Relaxed structures from a DFT study of interstitial O near the interface of amorphous HfO2 on amorphous SiO2

They can include metastable forms and reference structures, such as a clean host or a free molecule. Learned potentials proposed many of the starting structures, and made any amorphous part.

A periodic cell (Hf40O151Si35), relaxed in HSE06:
226
Lattice="11 0 0 0 11 0 0 0 24.3671" pbc="T T T"
Hf 8.079 7.476 0.014
O 7.118 3.756 0.086
Si 8.031 2.412 0.179
Hf 3.357 10.756 0.174
O 1.368 3.193 0.498
O 0.85 8.725 0.525
O 7.039 1.32 0.923
Hf 4.359 7.591 0.883
O 9.16 5.896 0.969
O 9.372 2.79 1.054
Hf 10.802 4.531 1.083
O 6.249 8.113 1.101
O 1.665 0.272 1.211
O 9.062 8.803 1.302
Hf 10.827 10.372 1.33
Hf 7.255 10.121 1.424
O 3.51 9.289 1.838
O 9.025 0.165 1.921
O 3.993 0.913 1.85
Hf 2.237 2.058 2.093
O 8.469 6.356 2.14
O 0.767 5.823 2.253
O 4.173 3.398 2.54
O 3.492 6.714 2.487
Hf 5.654 1.969 2.696
O 0.189 1.364 2.893
O 0.156 9.066 2.936
O 5.855 10.816 2.911
O 7.406 2.981 3.03
Hf 9.259 1.853 3.054
O 9.827 4.175 3.139
Hf 1.613 7.605 3.2
O 7.514 9.092 3.216
Hf 9.273 8.178 3.296
O 1.491 3.43 3.385
Hf 3.745 10.445 3.468
Hf 7.902 4.856 3.596
Hf 4.024 5.102 3.699
O 5.991 5.457 3.776
O 2.549 0.983 3.922
O 8.185 0.561 4.314
Hf 0.39 4.967 4.303
O 10.874 7.055 4.325
O 2.742 8.766 4.427
O 5.322 1.712 4.618
O 2.179 5.975 4.593
O 8.283 6.704 4.574
Hf 6.704 10.04 4.806
Hf 1.112 1.946 4.98
O 10.001 2.314 5.134
O 9.229 9.088 5.236
O 4.711 10.147 5.174
O 3.858 3.893 5.34
O 6.127 8.158 5.497
O 7.679 4.399 5.593
O 4.445 6.304 5.607
O 0.274 0.145 5.677
O 1.253 3.852 5.806
Hf 6.515 6.245 5.865
Hf 9.187 0.307 6.03
O 10.171 5.288 5.992
Hf 4.088 8.377 6.119
Hf 9.754 7.303 6.151
Hf 4.434 2.197 6.332
O 2.412 1.638 6.612
Hf 2.727 5.152 6.584
Hf 9.233 3.563 6.68
O 7.283 10.649 6.653
O 8.388 1.811 7.13
O 0.427 8.024 7.089
O 8.071 6.827 7.173
Hf 0.791 10.055 7.227
O 2.748 9.7 7.341
O 4.869 0.544 7.518
O 3.128 7.014 7.457
O 5.899 2.864 7.59
O 9.777 10.297 7.739
O 3.408 3.682 7.94
O 5.052 8.73 7.892
O 10.984 3.071 8.007
O 1.233 5.497 8.039
O 5.854 5.768 8.056
Hf 6.758 0.96 8.194
Hf 1.827 2.236 8.496
O 8.811 4.239 8.547
O 0.848 0.474 8.665
Hf 1.641 7.41 8.764
Hf 4.013 10.319 8.929
Hf 7.809 6.034 9.018
Hf 5.105 3.988 9.235
Hf 10.836 4.644 9.297
O 9.799 6.476 9.333
Hf 4.881 7.359 9.339
O 3.306 1.256 9.492
O 8.417 1.118 9.619
O 0.41 8.946 9.556
O 6.087 10.437 9.567
O 3.165 8.467 9.659
Hf 10.067 10.81 9.708
O 6.908 7.588 9.829
O 3.826 5.751 9.923
O 5.955 2.192 10.04
O 6.852 4.613 10.199
O 1.387 3.525 10.276
O 1.089 6.274 10.505
Hf 7.972 2.904 10.556
O 9.051 9.269 10.637
O 9.844 3.679 10.915
Hf 10.423 7.704 10.911
O 3.98 3.613 11.005
Hf 7.041 9.353 10.98
O 10.813 0.892 11.131
O 3.889 10.568 11.25
O 5.109 8.325 11.285
Hf 4.196 1.646 11.38
Hf 2.606 5.058 11.451
Hf 0.28 2.591 11.898
O 8.998 6.651 11.913
O 7.334 10.888 12.142
Si 4.175 9.298 12.201
O 2.368 1.855 12.338
O 7.839 2.432 12.416
O 0.359 7.95 12.592
O 5.427 1.55 12.896
Si 6.994 1.185 13.026
O 1.046 4.34 12.958
O 3.503 5.903 12.996
O 7.275 8.21 12.971
O 2.929 8.698 13.028
Si 8.411 7.065 13.332
O 5.221 9.736 13.395
Si 1.849 1.418 13.845
O 0.33 1.92 13.784
O 1.936 10.846 14.01
Si 0.066 7.626 14.134
Si 6.178 8.675 14.135
O 7.729 5.864 14.158
O 9.662 4.161 14.256
O 9.463 7.81 14.319
Si 0.257 4.568 14.406
Si 4.343 6.047 14.36
O 5.378 7.314 14.398
Si 2.307 9.351 14.389
O 7.46 0.916 14.547
O 5.088 4.622 14.591
O 0.436 6.15 14.62
O 2.814 2.145 14.89
O 0.991 8.636 14.974
Si 8.422 4.764 15.132
O 7.069 9.389 15.278
O 3.409 9.342 15.564
O 7.239 3.814 15.732
O 3.501 6.303 15.737
Si 7.684 10.859 15.72
O 0.727 3.9 15.796
Si 5.625 3.921 15.955
O 9.225 10.928 16.239
O 4.96 2.473 16.262
Si 3.415 2.018 16.381
O 9.146 5.46 16.392
O 0.324 1.458 16.839
O 3.129 0.543 16.937
O 6.836 0.292 17.012
Si 3.382 9.97 17.049
Si 0.913 2.97 17.099
O 5.098 4.837 17.202
Si 4.242 6.224 17.184
Si 10.027 0.678 17.441
O 2.514 2.952 17.351
O 5.369 7.359 17.421
O 4.792 9.838 17.738
Si 8.973 5.737 17.963
O 2.384 9.114 17.977
O 9.178 1.83 18.232
O 7.676 6.596 18.215
Si 6.197 10.402 18.172
O 3.137 6.519 18.327
O 0.184 3.494 18.451
O 10.249 6.556 18.485
O 7.05 9.075 18.531
Si 6.485 7.557 18.574
O 10.394 10.591 18.584
O 8.744 4.359 18.76
Si 2.63 7.905 19.034
Si 9.719 3.124 19.057
O 6.022 0.337 19.449
O 1.247 7.624 19.742
Si 10.712 7.233 19.867
O 5.941 7.157 20.045
Si 9.913 10.201 20.086
O 3.672 8.389 20.187
O 9.89 8.593 20.2
O 8.444 10.783 20.415
Si 7.054 0.562 20.648
O 9.717 2.893 20.671
O 7.257 2.143 20.778
O 10.553 6.145 21.059
Si 4.76 7.574 21.068
O 10.937 10.876 21.145
Si 8.402 2.891 21.627
O 4.008 6.281 21.677
O 6.324 0.021 21.966
O 7.877 4.365 22.008
O 5.434 8.536 22.206
O 1.05 1.845 22.541
Si 0.476 0.313 22.594
Si 10.75 6.536 22.622
O 1.105 7.483 22.599
O 2.692 4.075 22.712
O 5.282 4.24 22.661
Si 3.943 5.138 22.841
Si 6.154 9.784 22.949
O 1.769 10.258 22.907
O 8.56 2.076 23.035
Si 6.757 4.67 23.149
O 9.498 7.422 23.054
Si 2.103 2.736 23.416
Si 1.64 8.668 23.514
O 10.931 5.273 23.628
O 6.804 6.205 23.55
O 7.552 9.414 23.678
O 10.493 0.027 23.811
O 3.237 8.617 23.827
O 3.236 1.697 23.901
O 3.949 5.913 24.25
O 5.325 10.334 24.243

A periodic cell (Hf40O151Si35, charge -2), relaxed in HSE06:
226
Lattice="11 0 0 0 11 0 0 0 24.3671" pbc="T T T"
O 6.994 3.732 0.024
Hf 7.978 7.373 0.147
Hf 3.221 10.808 0.08
Si 7.918 2.401 0.17
O 1.147 3.406 0.621
O 6.956 1.303 0.923
Hf 4.22 7.639 0.943
O 9.221 2.813 1.083
O 1.956 7.343 1.071
Hf 10.486 4.558 1.171
O 6.194 8.083 1.173
Hf 10.804 10.495 1.177
O 1.665 0.26 1.342
O 8.957 8.725 1.369
Hf 7.208 10.069 1.468
O 8.635 5.863 1.555
O 3.489 9.371 1.822
O 8.982 0.159 1.907
O 3.994 0.951 1.859
Hf 2.254 2.136 2.022
O 0.527 5.757 2.371
O 4.191 3.421 2.548
Hf 5.627 1.96 2.675
O 3.71 6.744 2.681
O 0.229 9.029 2.729
O 0.127 1.457 2.923
O 5.825 10.798 2.925
O 7.346 3.034 2.986
Hf 9.2 1.865 3.079
Hf 1.665 7.55 3.079
O 9.773 4.066 3.271
Hf 7.909 4.972 3.272
Hf 9.376 8.3 3.341
O 7.547 9.134 3.296
O 1.537 3.46 3.442
Hf 3.691 10.475 3.44
Hf 4.051 5.08 3.731
O 6.023 5.485 3.756
O 2.549 1.044 3.913
O 8.156 0.582 4.341
Hf 0.382 4.98 4.323
O 8.372 6.695 4.376
O 10.921 7.12 4.379
O 2.731 8.764 4.411
O 5.361 1.681 4.633
O 2.2 5.927 4.604
Hf 6.643 10.092 4.814
Hf 1.103 1.976 4.937
O 9.971 2.287 5.195
O 4.656 10.164 5.184
O 9.328 9.127 5.254
O 3.889 3.871 5.397
O 6.12 8.172 5.439
O 7.67 4.434 5.516
O 0.273 0.15 5.641
O 4.481 6.273 5.628
Hf 6.543 6.236 5.725
O 1.251 3.839 5.856
Hf 9.188 0.338 6.04
O 10.188 5.3 6.039
Hf 9.812 7.305 6.139
Hf 4.072 8.358 6.058
Hf 4.438 2.154 6.309
O 2.417 1.607 6.608
Hf 9.121 3.599 6.581
Hf 2.725 5.133 6.584
O 7.293 10.639 6.669
O 8.068 6.81 7.089
O 0.421 8.035 7.135
O 8.361 1.823 7.154
Hf 0.808 10.071 7.173
O 2.748 9.679 7.341
O 3.114 7.014 7.436
O 4.88 0.523 7.531
O 5.888 2.844 7.596
O 9.804 10.315 7.742
O 5.048 8.715 7.87
O 3.392 3.672 7.979
O 0.004 3.026 8.06
O 1.235 5.503 8.064
O 5.833 5.749 8.079
Hf 6.766 0.943 8.201
Hf 1.834 2.223 8.465
O 8.814 4.228 8.506
O 0.892 0.425 8.662
Hf 1.652 7.416 8.77
Hf 7.794 6.008 8.942
Hf 4.005 10.303 8.911
Hf 5.11 3.977 9.217
Hf 10.827 4.617 9.267
Hf 4.898 7.351 9.307
O 9.768 6.455 9.354
O 3.314 1.24 9.504
O 8.425 1.08 9.635
O 0.409 8.926 9.61
O 6.089 10.407 9.575
O 3.181 8.458 9.666
Hf 10.11 10.77 9.707
O 6.924 7.561 9.82
O 3.816 5.76 9.924
O 5.963 2.171 10.048
O 6.877 4.589 10.179
O 1.397 3.539 10.303
Hf 7.986 2.879 10.543
O 1.089 6.283 10.523
O 9.056 9.243 10.644
O 9.843 3.666 10.914
Hf 10.421 7.667 10.925
O 3.998 3.609 11.002
Hf 7.05 9.331 10.967
O 10.835 0.893 11.117
O 5.127 8.31 11.298
O 3.892 10.558 11.266
Hf 4.212 1.639 11.361
Hf 2.609 5.051 11.417
Hf 0.292 2.592 11.885
O 9.031 6.631 12.003
Si 4.189 9.286 12.204
O 7.331 10.851 12.164
O 2.388 1.864 12.344
O 7.852 2.399 12.41
O 0.359 7.985 12.608
O 5.435 1.536 12.899
Si 6.999 1.162 13.026
O 1.017 4.34 12.975
O 3.504 5.88 12.99
O 7.278 8.203 13.002
O 2.948 8.683 13.047
Si 8.429 7.088 13.396
O 5.215 9.73 13.417
Si 1.863 1.422 13.84
O 0.338 1.899 13.776
O 1.984 10.852 14.023
Si 0.072 7.656 14.144
Si 6.172 8.669 14.15
O 9.643 4.167 14.311
O 7.747 5.917 14.268
Si 0.241 4.583 14.414
Si 4.332 6.039 14.353
O 5.363 7.309 14.409
O 9.476 7.869 14.365
Si 2.336 9.352 14.403
O 7.462 0.905 14.559
O 5.096 4.626 14.61
O 0.411 6.168 14.623
O 2.808 2.162 14.901
O 1.016 8.646 14.99
Si 8.434 4.79 15.213
O 7.053 9.385 15.304
O 3.422 9.339 15.598
O 3.461 6.291 15.715
Si 7.655 10.861 15.75
O 0.734 3.923 15.803
O 7.234 3.854 15.809
Si 5.611 3.942 15.989
O 4.943 2.491 16.293
O 9.183 10.935 16.314
Si 3.396 2.025 16.394
O 9.204 5.453 16.467
O 0.286 1.492 16.843
O 3.096 0.545 16.935
O 6.768 0.295 17.017
Si 0.892 2.994 17.108
Si 3.347 9.971 17.082
O 5.051 4.86 17.219
Si 4.178 6.237 17.174
O 2.493 2.954 17.368
O 5.278 7.397 17.409
Si 10.004 0.717 17.487
O 4.733 9.87 17.823
Si 8.94 5.793 18.017
O 2.319 9.106 17.975
O 7.559 6.551 18.119
O 9.148 1.893 18.235
Si 6.17 10.398 18.198
O 3.062 6.518 18.304
O 0.166 3.531 18.458
Si 6.422 7.556 18.545
O 7.03 9.057 18.487
O 10.118 6.723 18.579
O 10.425 10.682 18.653
O 8.751 4.427 18.839
Si 2.582 7.901 19.044
Si 9.706 3.165 19.088
O 6.045 0.296 19.499
O 1.239 7.566 19.804
O 5.906 7.171 20.023
Si 10.676 7.315 19.975
O 3.661 8.417 20.132
Si 10.003 10.342 20.198
O 10.004 8.735 20.348
O 8.486 10.834 20.454
Si 7.076 0.564 20.691
O 7.243 2.154 20.748
O 9.701 2.9 20.689
O 10.425 6.206 21.12
Si 4.735 7.63 21.058
O 10.996 0.102 21.203
Si 8.373 2.893 21.631
O 3.969 6.361 21.675
O 6.378 0.045 22.026
O 7.826 4.363 21.964
O 5.424 8.593 22.157
O 0.996 2.277 22.492
Si 0.641 0.662 22.602
O 5.214 4.269 22.556
Si 10.587 6.423 22.727
O 2.607 4.309 22.832
O 2.073 10.957 22.833
Si 3.939 5.236 22.854
O 1.09 7.029 22.917
O 8.469 2.074 23.034
Si 6.115 9.799 22.989
Si 6.687 4.666 23.086
O 9.426 7.399 23.207
O 6.784 6.196 23.469
Si 1.946 3.025 23.557
O 10.456 5.103 23.659
O 10.621 0.523 23.836
O 3.092 8.698 23.759
O 7.478 9.372 23.756
Si 1.599 8.07 24.04
O 5.218 10.344 24.217
O 3.022 2.039 24.277
O 4.107 5.961 24.263
O 0.463 9.127 24.296

A periodic cell (Hf40O151Si35, charge +1, net moment 1 μB), relaxed in HSE06:
226
Lattice="11 0 0 0 11 0 0 0 24.3671" pbc="T T T"
O 7.103 3.748 0.083
Si 8.018 2.405 0.164
Hf 3.312 10.749 0.189
O 0.815 8.694 0.469
O 1.334 3.205 0.55
O 7.041 1.308 0.924
Hf 4.34 7.585 0.885
O 9.357 2.792 1.044
Hf 10.741 4.543 1.037
O 9.119 5.929 0.966
O 6.229 8.119 1.094
O 1.61 0.272 1.233
O 9.04 8.79 1.283
Hf 10.799 10.307 1.262
Hf 7.248 10.122 1.42
O 9.047 0.156 1.927
O 3.955 0.896 1.88
O 3.459 9.269 1.852
Hf 2.217 2.051 2.129
O 8.491 6.356 2.179
O 0.738 5.772 2.271
O 4.137 3.383 2.537
O 3.462 6.702 2.499
Hf 5.635 1.963 2.691
O 0.155 9.04 2.908
O 5.849 10.818 2.913
O 0.204 1.462 2.954
O 7.392 2.965 3.03
Hf 9.248 1.851 3.055
O 9.807 4.145 3.143
Hf 1.627 7.611 3.232
O 7.512 9.094 3.211
Hf 9.263 8.169 3.286
Hf 3.746 10.425 3.473
O 1.585 3.428 3.583
Hf 7.865 4.853 3.575
Hf 3.985 5.08 3.697
O 5.955 5.437 3.779
O 2.51 0.914 3.932
O 8.191 0.557 4.325
Hf 0.346 4.981 4.262
O 10.868 7.055 4.325
O 2.745 8.757 4.455
O 5.29 1.734 4.612
O 2.159 5.961 4.632
O 8.276 6.685 4.574
Hf 6.712 10.039 4.807
Hf 1.071 1.828 4.998
O 10.002 2.296 5.169
O 9.21 9.066 5.245
O 4.719 10.157 5.183
O 3.83 3.916 5.37
O 6.139 8.165 5.515
O 7.658 4.396 5.577
O 4.437 6.336 5.619
O 0.256 0.069 5.693
O 1.266 3.841 5.838
Hf 6.519 6.25 5.872
O 10.198 5.252 5.973
Hf 9.171 0.29 6.059
Hf 9.766 7.298 6.149
Hf 4.112 8.414 6.151
Hf 4.433 2.205 6.346
O 2.41 1.64 6.612
Hf 2.817 5.235 6.631
Hf 9.179 3.563 6.668
O 7.269 10.658 6.658
O 0.441 8.013 7.087
O 8.394 1.803 7.159
O 8.089 6.802 7.165
Hf 0.772 10.035 7.295
O 2.736 9.697 7.381
O 4.863 0.56 7.532
O 3.22 7.035 7.54
O 5.906 2.875 7.592
O 9.754 10.288 7.768
O 0.059 3.152 7.859
O 3.422 3.699 7.948
O 5.074 8.773 7.913
O 1.266 5.537 7.993
O 5.868 5.776 8.051
Hf 6.749 0.972 8.216
Hf 1.851 2.24 8.515
O 8.84 4.245 8.538
O 0.802 0.526 8.676
Hf 1.665 7.433 8.785
Hf 7.826 6.049 9.03
Hf 4.028 10.328 8.965
Hf 5.117 3.998 9.255
Hf 10.859 4.666 9.26
O 9.827 6.491 9.299
Hf 4.89 7.37 9.34
O 3.313 1.263 9.503
O 0.427 8.966 9.535
O 8.421 1.143 9.636
O 6.098 10.462 9.588
O 3.178 8.484 9.691
Hf 10.043 10.844 9.739
O 6.923 7.612 9.808
O 3.853 5.757 9.941
O 5.963 2.21 10.048
O 1.383 3.522 10.237
O 6.869 4.629 10.2
O 1.1 6.268 10.473
Hf 7.982 2.923 10.578
O 9.062 9.279 10.649
O 9.865 3.694 10.88
Hf 10.421 7.713 10.896
O 3.979 3.62 11.014
Hf 7.046 9.36 11.003
O 10.808 0.898 11.165
O 5.124 8.333 11.28
O 3.906 10.58 11.257
Hf 4.202 1.655 11.405
Hf 2.623 5.071 11.472
Hf 0.287 2.61 11.9
O 8.976 6.654 11.854
O 7.36 10.903 12.145
Si 4.185 9.299 12.203
O 2.367 1.869 12.335
O 7.858 2.447 12.432
O 0.375 7.893 12.568
O 5.447 1.56 12.9
O 1.065 4.356 12.949
Si 7.014 1.194 13.04
O 3.521 5.919 13
O 7.278 8.206 12.96
O 2.928 8.708 13.011
Si 8.406 7.043 13.293
O 5.239 9.733 13.389
Si 1.849 1.427 13.847
O 0.338 1.955 13.787
O 1.913 10.853 13.981
O 7.727 5.832 14.1
Si 0.074 7.603 14.119
Si 6.196 8.675 14.14
O 9.682 4.168 14.247
O 9.468 7.773 14.276
Si 0.276 4.564 14.413
Si 4.359 6.05 14.373
O 5.397 7.316 14.412
Si 2.292 9.361 14.368
O 7.47 0.921 14.559
O 5.094 4.619 14.588
O 0.465 6.144 14.633
O 2.831 2.134 14.886
O 0.974 8.645 14.941
Si 8.425 4.762 15.109
O 7.097 9.392 15.269
O 3.396 9.351 15.536
O 7.251 3.808 15.714
O 3.513 6.303 15.745
Si 7.721 10.857 15.722
O 0.741 3.895 15.802
Si 5.637 3.912 15.949
O 4.982 2.457 16.248
O 9.271 10.931 16.205
Si 3.435 2.01 16.379
O 9.123 5.495 16.361
O 0.359 1.453 16.839
O 3.138 0.539 16.938
O 6.908 0.277 17.038
Si 3.4 9.966 17.027
Si 0.942 2.966 17.105
O 5.107 4.821 17.198
Si 4.245 6.205 17.197
O 2.544 2.956 17.345
Si 10.053 0.677 17.425
O 5.364 7.341 17.456
O 4.836 9.831 17.656
Si 8.975 5.743 17.94
O 2.42 9.103 17.964
O 9.204 1.829 18.216
O 7.671 6.573 18.243
Si 6.217 10.383 18.165
O 3.131 6.494 18.334
O 10.249 6.578 18.446
O 0.216 3.484 18.461
Si 6.484 7.536 18.603
O 7.048 9.053 18.562
O 10.391 10.581 18.569
O 8.774 4.356 18.726
Si 9.74 3.122 19.044
Si 2.636 7.893 19.024
O 6.005 0.315 19.441
O 1.242 7.639 19.721
Si 10.707 7.245 19.832
O 5.944 7.136 20.078
Si 9.905 10.207 20.07
O 3.673 8.376 20.184
O 9.886 8.598 20.195
O 8.438 10.788 20.415
Si 7.039 0.559 20.634
O 9.709 2.895 20.662
O 7.243 2.141 20.76
O 10.539 6.147 21.018
Si 4.752 7.566 21.08
O 10.941 10.891 21.12
Si 8.389 2.886 21.607
O 3.989 6.284 21.704
O 6.3 0.035 21.96
O 7.859 4.357 22.001
O 5.416 8.539 22.22
Si 0.464 0.317 22.574
O 1.031 1.853 22.575
Si 10.739 6.539 22.576
O 1.103 7.474 22.553
O 5.26 4.229 22.668
O 2.666 4.078 22.755
Si 3.927 5.133 22.857
Si 6.115 9.807 22.946
O 1.761 10.263 22.902
O 8.547 2.073 23.022
O 9.491 7.428 23.024
Si 6.74 4.658 23.14
Si 2.073 2.744 23.459
O 6.791 6.196 23.541
Si 1.633 8.657 23.472
O 10.904 5.28 23.597
O 7.521 9.443 23.678
O 10.465 0.005 23.773
O 3.219 8.61 23.829
O 3.196 1.709 23.97
O 5.281 10.35 24.242
O 3.946 5.903 24.272
Hf 8.053 7.501 24.316

A periodic cell (Hf40O151Si35, charge -1, net moment 1 μB), relaxed in HSE06:
226
Lattice="11 0 0 0 11 0 0 0 24.3671" pbc="T T T"
O 7.009 3.68 0.044
Hf 3.269 10.867 0.074
Si 7.953 2.367 0.191
Hf 7.948 7.348 0.17
O 1.196 3.434 0.609
O 6.979 1.277 0.941
Hf 4.18 7.669 0.906
O 9.27 2.761 1.099
O 1.843 7.469 1.068
Hf 10.496 4.56 1.178
O 6.144 8.078 1.176
O 1.686 0.463 1.28
O 8.915 8.663 1.42
Hf 7.207 10.047 1.48
Hf 10.882 10.607 1.488
O 8.647 5.826 1.561
O 4.063 0.977 1.812
O 3.47 9.434 1.782
O 8.97 0.149 1.899
Hf 2.43 2.272 1.984
O 0.555 5.73 2.369
O 4.193 3.441 2.554
O 3.657 6.743 2.625
Hf 5.66 1.945 2.697
O 0.217 9.073 2.777
O 5.821 10.79 2.938
O 7.335 3.052 2.985
O 0.005 1.151 3.057
Hf 9.161 1.857 3.136
Hf 1.654 7.527 3.099
O 9.764 4.042 3.274
Hf 7.918 4.977 3.296
O 7.52 9.128 3.326
O 1.391 3.353 3.374
Hf 9.334 8.285 3.375
Hf 3.707 10.483 3.436
Hf 4.09 5.135 3.747
O 2.573 1.07 3.848
O 6.042 5.529 3.758
Hf 0.378 4.939 4.324
O 8.123 0.583 4.357
O 8.38 6.695 4.394
O 10.922 7.105 4.364
O 2.747 8.757 4.374
O 5.358 1.673 4.638
O 2.2 5.898 4.572
Hf 6.623 10.086 4.85
Hf 1.104 1.903 4.929
O 9.97 2.273 5.196
O 4.638 10.166 5.194
O 9.326 9.121 5.273
O 3.893 3.866 5.36
O 7.677 4.436 5.521
O 6.111 8.164 5.463
O 4.474 6.267 5.613
O 0.283 0.122 5.709
O 1.272 3.805 5.811
Hf 6.547 6.23 5.774
O 10.2 5.282 6.035
Hf 9.192 0.309 6.057
Hf 4.064 8.36 6.073
Hf 9.831 7.288 6.15
Hf 4.437 2.165 6.323
O 2.422 1.598 6.599
Hf 9.129 3.583 6.604
Hf 2.724 5.114 6.574
O 7.292 10.628 6.686
O 8.088 6.816 7.096
O 0.434 8.01 7.132
O 8.365 1.809 7.155
O 2.745 9.682 7.349
Hf 0.792 10.046 7.257
O 3.099 7.005 7.406
O 4.885 0.526 7.531
O 5.899 2.852 7.589
O 9.779 10.314 7.772
O 3.408 3.661 7.948
O 5.045 8.709 7.871
O 10.997 3.035 8.032
O 5.858 5.762 8.046
O 1.249 5.476 8.054
Hf 6.764 0.951 8.213
Hf 1.829 2.221 8.462
O 8.809 4.224 8.518
O 0.869 0.449 8.703
Hf 1.668 7.39 8.774
Hf 4.013 10.302 8.918
Hf 7.811 6.021 8.953
Hf 5.116 3.981 9.213
Hf 10.832 4.611 9.269
O 9.79 6.455 9.336
Hf 4.912 7.352 9.32
O 3.314 1.24 9.491
O 8.428 1.106 9.643
O 0.425 8.926 9.571
O 6.093 10.41 9.578
O 3.19 8.445 9.66
Hf 10.082 10.802 9.737
O 6.936 7.571 9.819
O 3.823 5.754 9.899
O 5.968 2.182 10.036
O 6.867 4.612 10.177
O 1.397 3.522 10.287
O 1.098 6.271 10.517
Hf 7.983 2.905 10.55
O 9.065 9.248 10.646
O 9.851 3.67 10.914
Hf 10.436 7.679 10.913
O 3.999 3.61 10.988
Hf 7.056 9.335 10.981
O 10.817 0.884 11.168
O 5.131 8.31 11.293
O 3.891 10.554 11.254
Hf 4.203 1.638 11.357
Hf 2.616 5.046 11.422
Hf 0.296 2.593 11.897
O 9.045 6.638 11.978
O 7.353 10.874 12.144
Si 4.195 9.288 12.202
O 2.391 1.867 12.343
O 7.84 2.429 12.412
O 0.376 7.997 12.59
O 5.433 1.533 12.881
Si 7 1.176 13.015
O 1.045 4.345 12.965
O 3.524 5.883 12.976
O 7.296 8.207 12.986
O 2.963 8.688 13.055
Si 8.447 7.089 13.377
O 5.24 9.736 13.395
Si 1.878 1.431 13.849
O 0.356 1.916 13.79
O 2.004 10.861 14.026
Si 0.09 7.667 14.129
Si 6.19 8.672 14.138
O 7.768 5.916 14.247
O 9.67 4.174 14.294
Si 4.351 6.042 14.342
O 9.493 7.871 14.344
Si 0.266 4.594 14.407
O 5.382 7.313 14.392
Si 2.353 9.362 14.41
O 7.46 0.917 14.544
O 5.113 4.628 14.597
O 0.437 6.179 14.602
O 2.829 2.173 14.901
O 1.026 8.657 14.982
Si 8.454 4.79 15.195
O 7.071 9.391 15.287
O 3.438 9.346 15.606
O 3.486 6.299 15.705
Si 7.662 10.872 15.731
O 0.757 3.944 15.802
O 7.255 3.853 15.788
Si 5.633 3.946 15.976
O 4.961 2.5 16.291
O 9.19 10.958 16.287
Si 3.415 2.035 16.396
O 9.22 5.449 16.454
O 0.297 1.512 16.826
O 3.115 0.554 16.939
O 6.768 0.303 16.993
Si 0.91 3.009 17.104
Si 3.363 9.98 17.091
O 5.085 4.872 17.205
Si 4.211 6.248 17.16
O 2.509 2.963 17.369
O 5.314 7.409 17.391
Si 10.019 0.727 17.459
O 4.745 9.877 17.845
Si 8.962 5.785 18.006
O 2.333 9.114 17.984
O 7.596 6.564 18.12
O 9.17 1.881 18.25
Si 6.19 10.408 18.183
O 3.102 6.529 18.297
O 0.18 3.533 18.459
Si 6.455 7.572 18.527
O 7.062 9.074 18.465
O 10.156 6.694 18.571
O 10.445 10.66 18.598
O 8.759 4.42 18.831
Si 2.608 7.902 19.041
Si 9.721 3.166 19.088
O 6.097 0.31 19.485
O 1.272 7.54 19.807
O 5.94 7.2 20.012
Si 10.707 7.296 19.962
O 3.678 8.423 20.139
Si 10.041 10.325 20.139
O 10.039 8.725 20.323
O 8.549 10.845 20.454
Si 7.122 0.547 20.684
O 9.718 2.912 20.697
O 7.267 2.135 20.799
Si 4.757 7.624 21.041
O 0.081 0.087 21.117
O 10.433 6.212 21.128
O 3.999 6.332 21.626
Si 8.404 2.883 21.657
O 7.824 4.338 22.009
O 6.428 10.988 22.004
O 5.425 8.551 22.19
Si 0.742 0.611 22.496
O 0.919 2.239 22.573
O 5.188 4.242 22.613
Si 10.56 6.47 22.728
O 2.567 4.316 22.753
Si 3.914 5.236 22.822
O 2.176 10.983 22.759
O 1.006 7.208 22.905
Si 6.133 9.771 22.986
O 8.557 2.055 23.064
Si 6.671 4.625 23.122
O 9.365 7.403 23.203
Si 1.955 3.043 23.536
O 6.744 6.147 23.536
O 10.66 0.268 23.739
O 10.509 5.157 23.68
O 3.068 8.762 23.746
O 7.476 9.346 23.786
Si 1.559 8.205 24.031
O 3.098 2.104 24.208
O 3.999 6 24.223
O 5.232 10.357 24.196
O 0.483 9.361 24.36
